Relaxed crystal structures

LaCuNb2O7 (I-4m2), relaxed in r2SCAN:
{"group": "I-4m2", "cell": {"a": 3.867, "c": 19.366}, "sites": [["Cu", "2a", 0, 0, 0], ["La", "2c", 0, 0.5, 0.25], ["Nb", "4f", 0, 0.5, 0.6315], ["O", "2d", 0, 0.5, 0.75], ["O", "4e", 0, 0, 0.1563], ["O", "4e", 0, 0, 0.3466], ["O", "4f", 0, 0.5, 0.538]]}

LaAgNb2O7 (P4/mmm), relaxed in r2SCAN:
{"group": "P4/mmm", "cell": {"a": 3.888, "c": 12.124}, "sites": [["Ag", "1b", 0, 0, 0.5], ["La", "1c", 0.5, 0.5, 0], ["Nb", "2g", 0, 0, 0.1863], ["O", "1a", 0, 0, 0], ["O", "4i", 0, 0.5, 0.151], ["O", "2g", 0, 0, 0.3328]]}
